Relaxed surfaces of CaAg (Cmcm)

Miller indices refer to the conventional cell with roughly a = 4.1 Å, b = 11.5 Å, c = 4.7 Å. A slab's termination, or an adsorbate's site, needn't be the most stable one. Unless it was free, the lattice is the bulk crystal's, which may come from another functional.

A (010) slab with O added as an adsorbate (8 Ag, 8 Ca and 1 O atoms), relaxed in RPBE with the first 8 atoms held:
17
Lattice="4.1602 4.7642 0 -4.1602 4.7642 0 0 0 24.1098" pbc="T T F"
Ca 0 1.191 6.368
Ca 0 5.955 6.368
Ag -2.08 3.573 7.023
Ag 2.08 3.573 7.023
Ag -2.08 5.955 8.774
Ag 2.08 5.955 8.774
Ca 0 3.573 9.548
Ca 0 8.337 9.548
Ca 2.075 5.955 11.95
Ca -2.086 5.955 12.301
Ag -0.007 3.572 12.784
Ag -0.007 8.339 12.784
Ag -0.596 1.191 14.626
O -2.084 5.955 14.557
Ag 0.576 5.955 14.621
Ca 2.07 3.195 15.249
Ca -2.09 3.951 15.249

A (010) slab with O added as an adsorbate (8 Ag, 8 Ca and 1 O atoms), relaxed in RPBE with the first 8 atoms held:
17
Lattice="4.1602 4.7642 0 -4.1602 4.7642 0 0 0 24.1098" pbc="T T F"
Ca 0 1.191 6.368
Ca 0 5.955 6.368
Ag -2.08 3.573 7.023
Ag 2.08 3.573 7.023
Ag -2.08 5.955 8.774
Ag 2.08 5.955 8.774
Ca 0 3.573 9.548
Ca 0 8.337 9.548
Ca -2.085 5.984 12.07
Ca 2.085 5.984 12.07
Ag 0 3.617 12.762
Ag 0 8.426 12.873
Ag 0 6.087 14.485
Ag 0 1.134 14.592
Ca -1.833 3.567 15.511
Ca 1.833 3.567 15.511
O 0 2.882 16.227

A (010) slab (8 Ag and 8 Ca atoms), relaxed in RPBE with the first 8 atoms held:
16
Lattice="4.1602 4.7642 0 -4.1602 4.7642 0 0 0 24.1098" pbc="T T F"
Ca 0 1.191 6.368
Ca 0 5.955 6.368
Ag -2.08 3.573 7.023
Ag 2.08 3.573 7.023
Ag -2.08 5.955 8.774
Ag 2.08 5.955 8.774
Ca 0 3.573 9.548
Ca 0 8.337 9.548
Ca -2.08 5.955 12.06
Ca 2.081 5.955 12.063
Ag 0 3.574 12.833
Ag 0 8.337 12.833
Ag 0.004 1.191 14.587
Ag -0.004 5.955 14.589
Ca -2.08 3.569 15.233
Ca 2.08 3.578 15.233
